Relaxed point defects in Pa3AsN4 (Cmcm)

Each is one defect in a periodic cell, named by the atoms that it adds and removes. Nearby atoms may have rearranged, and its site needn't be the most stable one. Unless it was free, the lattice is the bulk crystal's, which may come from another functional.

One interstitial He atom (As6HeN24Pa18), relaxed in r2SCAN with the lattice free:
49
Lattice="-3.9365 0.0004 7.6787 -5.9048 8.945 0.0005 -5.9048 -8.945 -0.0005" pbc="T T T"
Pa -9.84 -2.463 0.02
Pa -5.905 -2.452 0.019
Pa -1.97 -2.464 0.021
He -5.905 -5.884 1.877
As -7.962 -4.105 1.894
As -3.848 -4.105 1.893
N -9.846 -1.291 1.893
N -5.905 -1.295 1.893
N -1.964 -1.291 1.893
Pa -11.81 0.044 1.893
Pa -7.875 0.065 1.892
Pa -3.935 0.065 1.894
N -9.84 1.46 1.892
N -5.905 1.459 1.893
N -1.97 1.459 1.893
As -5.905 4.792 1.893
Pa -9.84 -2.463 3.765
Pa -5.905 -2.453 3.767
N -11.808 -1.401 3.827
N -7.873 -1.385 3.827
N -3.939 -1.385 3.827
N -11.809 1.398 3.814
N -7.876 1.425 3.797
N -3.935 1.429 3.798
Pa -7.874 6.483 3.767
Pa -7.879 -6.458 3.862
Pa -9.835 2.487 3.864
Pa -5.906 2.497 3.856
As -9.841 -4.765 5.749
N -13.778 -1.419 5.732
N -9.839 -1.422 5.734
N -5.907 -1.422 5.731
Pa -11.809 -0.034 5.728
Pa -7.873 -0.033 5.732
Pa -3.937 -0.034 5.737
N -13.777 1.338 5.732
N -9.837 1.336 5.735
N -5.91 1.336 5.729
As -11.81 4.18 5.717
As -7.873 4.179 5.733
N -9.842 -7.55 7.648
N -11.807 -1.385 7.638
N -7.874 -1.385 7.638
Pa -13.772 2.487 7.602
Pa -9.841 2.497 7.609
Pa -5.911 2.486 7.6
N -9.843 7.542 7.638
N -11.811 1.429 7.667
N -7.871 1.426 7.667
